Relaxed structures: P41212 SiO2(100) on Fm-3m ZrO2(110)

1 cell of SiO2(100) on 2 of ZrO2(110), with [010] along [001]; the film is strained by +4.8% and +2.6% in the plane and −0.6% along its normal. The learned potential PET-MAD placed the film on the substrate, for up to three pairs of terminations. DFT then relaxed up to 6 Å on each side of the interface, with the rest of the substrate held and the rest of the film rigid, and the same atoms of each slab alone.

The interface (76 O, 16 Si and 22 Zr atoms), relaxed in r2SCAN+rVV10:
114
Lattice="0 5.0807 0 -7.1852 0 0 0 0 51.84" pbc="T T F"
O -5.389 1.227 6.501
O -1.796 1.227 6.501
O -5.389 3.863 6.5
O -1.797 3.863 6.5
Zr -7.184 5.079 6.764
Zr -3.592 5.079 6.764
Zr -5.387 2.539 8.155
Zr -1.795 2.539 8.155
O -7.184 1.272 8.337
O -3.592 1.272 8.337
O -7.184 3.796 8.336
O -3.591 3.796 8.336
O -5.388 1.271 10.131
O -1.796 1.271 10.131
O -5.389 3.819 10.131
O -1.796 3.819 10.131
Zr -3.593 0 10.204
Zr 0 0 10.204
O -3.593 1.27 11.919
O 0 1.27 11.919
Zr -5.389 2.54 11.919
Zr -1.796 2.54 11.919
O -3.593 3.811 11.919
O 0 3.811 11.919
Zr -3.593 0 13.716
Zr 0 0 13.716
O -5.389 1.27 13.716
O -1.796 1.27 13.716
O -5.389 3.811 13.716
O -1.796 3.811 13.716
O -3.593 1.27 15.512
O 0 1.27 15.512
Zr -5.389 2.54 15.512
Zr -1.796 2.54 15.512
O -3.593 3.811 15.512
O 0 3.811 15.512
Zr -3.593 0 17.308
Zr 0 0 17.308
O -5.389 1.27 17.308
O -1.796 1.27 17.308
O -5.389 3.811 17.308
O -1.796 3.811 17.308
O -3.593 1.27 19.105
O 0 1.27 19.105
Zr -5.389 2.54 19.105
Zr -1.796 2.54 19.105
O -3.593 3.811 19.105
O 0 3.811 19.105
O -1.788 1.026 20.687
O -5.391 3.685 20.832
Zr -3.561 0.004 20.886
Zr -0.025 5.065 20.903
O -5.407 1.14 20.968
O -1.784 3.656 21.047
O -3.45 1.479 22.559
O -0.186 1.502 22.622
Zr -5.4 2.485 22.601
O -3.83 4.004 22.847
Zr -1.832 2.766 22.947
O -6.867 4.023 22.925
O -5.385 1.23 24.265
Zr -3.534 0.241 24.432
O -1.767 4.134 24.391
Zr -0.18 0.373 24.48
O -1.911 1.518 24.656
O -4.253 4.008 25.758
O -7.007 0.442 26.401
O -4.92 1.884 27.236
Si -4.376 3.421 27.264
Si -6.036 0.756 27.648
O -2.938 3.466 28.018
O -5.349 4.433 28.076
O -6.844 1.295 28.917
Si -2.549 3.815 29.558
O -2.008 0.258 29.668
Si -0.829 1.313 30.017
O -1.393 2.817 30.054
O -3.866 3.581 30.461
O -0.212 1.002 31.469
Si -4.367 3.354 31.979
O -4.93 1.85 32.168
O -5.573 4.392 32.272
Si -6.141 0.815 32.456
O -3.084 3.612 32.929
O -6.681 0.996 33.966
Si -2.552 3.795 34.442
O -1.988 0.22 34.63
O -1.345 2.758 34.734
Si -0.778 1.254 34.919
O -3.834 3.535 35.392
O -0.236 1.073 36.429
Si -4.367 3.354 36.905
O -4.93 1.85 37.094
O -5.573 4.392 37.198
Si -6.141 0.815 37.383
O -3.084 3.612 37.855
O -6.681 0.996 38.892
Si -2.552 3.795 39.368
O -1.988 0.22 39.556
O -1.345 2.758 39.66
Si -0.778 1.254 39.845
O -3.834 3.535 40.318
O -0.26 1.114 41.385
Si -4.358 3.396 41.835
O -4.942 1.896 42.048
O -5.594 4.419 42.051
Si -6.114 0.831 42.279
O -3.098 3.716 42.77
O -6.718 0.941 43.812
Si -1.011 1.294 44.233
O -1.353 2.802 44.414
Si -2.781 3.748 44.393
O -2.046 0.188 44.561
O -3.896 3.377 45.356

The strained slab of P41212 SiO2(100) alone (32 O and 16 Si atoms), relaxed in r2SCAN+rVV10:
48
Lattice="0 5.0807 0 -7.1852 0 0 0 0 32" pbc="T T F"
O -0.371 1.235 6.651
O -5.624 4.452 7.34
Si -6.374 0.876 7.534
O -4.961 1.832 7.456
Si -4.597 3.332 7.619
O -3.131 3.667 8.09
O -6.625 0.897 9.175
Si -2.508 3.768 9.608
O -1.957 0.169 9.842
O -1.34 2.697 9.839
Si -0.737 1.208 10.065
O -3.827 3.504 10.523
O -0.234 1.095 11.598
Si -4.358 3.363 12.052
O -4.921 1.858 12.241
O -5.564 4.4 12.345
Si -6.132 0.823 12.529
O -3.075 3.62 13.002
O -6.673 1.004 14.039
Si -2.543 3.803 14.515
O -1.979 0.228 14.703
O -1.336 2.766 14.807
Si -0.769 1.263 14.992
O -3.825 3.543 15.465
O -0.227 1.081 16.502
Si -4.358 3.363 16.978
O -4.921 1.858 17.167
O -5.564 4.4 17.271
Si -6.132 0.823 17.455
O -3.075 3.62 17.928
O -6.673 1.004 18.965
Si -2.543 3.803 19.441
O -1.979 0.228 19.629
O -1.336 2.766 19.733
Si -0.769 1.263 19.918
O -3.825 3.543 20.391
O -0.251 1.122 21.458
Si -4.349 3.405 21.908
O -4.933 1.905 22.121
O -5.585 4.428 22.123
Si -6.105 0.84 22.352
O -3.089 3.724 22.843
O -6.709 0.949 23.884
Si -1.002 1.302 24.306
O -1.344 2.81 24.487
Si -2.772 3.756 24.466
O -2.038 0.196 24.634
O -3.887 3.385 25.429
